Cd2ZnO2Cl2 (C2/m)

This crystal was modelled from Pb2ZnO2Cl2 (C2/m; itself a constructed crystal) by replacing Pb by Sr, then replacing Sr by Cd.

HSE06: hybrid DFT (VASP), gave the structure
r2SCAN: meta-GGA DFT (VASP), relaxed for itself
SevenNet-l3i5: machine-learned potential, relaxed for itself
PBEsol: plane-wave DFT (GPAW), relaxed for itself

Computing times, on virtual CPUs of a shared Intel Xeon server
Method | k-points | One run
HSE06 (VASP) | 4×4×3 | not given
PBEsol (GPAW) | 7×7×4 | 4.4 min on 4 CPUs
r2SCAN (VASP) | 7×7×4 | not given
HSE06+BSE (VASP) | 6×6×4 | not given
SevenNet-l3i5 | n/a | under 1 s on 1 CPU
One run is the wall time to compute the 7-atom cell from scratch, at fixed geometry with those k-points, plus any analysis of its bands, orbitals and charges, which differs between methods. Semilocal runs correct the energies, forces and stresses of HSE06 (VASP) for a coarse k-mesh, and a single run's time leaves them out. The time of a method with +BSE in its name includes its semilocal bands and screening, but not the run whose gap it borrows.

The cell's proportions changed by 31% as it relaxed. The HSE06 k-mesh is coarse, which can put its gap about 0.05 eV off.

data_Cd2ZnO2Cl2
_symmetry_space_group_name_H-M 'C2/m'
_symmetry_Int_Tables_number 12
_cell_length_a 12.207
_cell_length_b 3.688
_cell_length_c 6.395
_cell_angle_alpha 90
_cell_angle_beta 119.72
_cell_angle_gamma 90
loop_
_atom_site_label
_atom_site_fract_x
_atom_site_fract_y
_atom_site_fract_z
O1 0.1575 0 0.0296
Cl1 0.3963 0 0.5932
Zn1 0 0 0
Cd1 0.2299 0 0.7684

Zn has 4 Cl at 2.92 and 2 O at 1.84 Å; Cd has 3 Cl at 2.75 to 2.76 and 3 O at 2.24 to 2.28 Å.

Property | HSE06 | r2SCAN | SevenNet-l3i5 | PBEsol
Band gap (eV) | 3.03 | 2.05 | n/a | 1.53
Formation energy (eV/atom) | −1.170 | −1.318 | −1.093 | −1.125
Volume per atom (Å³) | 17.86 | 17.55 | 18.24 | 17.03
Bulk modulus (GPa) | n/a | n/a | 55 | n/a
Harmonic-mean electron mass (m_e) | n/a | 0.260 | n/a | n/a

In HSE06 the gap is indirect. Excitons were added by the Bethe-Salpeter equation (HSE06+BSE, in VASP), on r2SCAN bands moved rigidly to the gap of HSE06. The equation's k-mesh and limited bands can put its refractive index 5% off, or 10% near the absorption edge. HSE06's gap is often 1 to 3 eV too narrow in a wide-gap crystal, and about 1 eV in a thin film, which puts the excitons too low by as much, and an index up to 15% too high. In HSE06+BSE, the mean refractive index at 589 nm is 2.19.

At 0 K, SevenNet-l3i5 finds it unstable, with imaginary vibration in a supercell of 56 atoms (down to 27i cm⁻¹).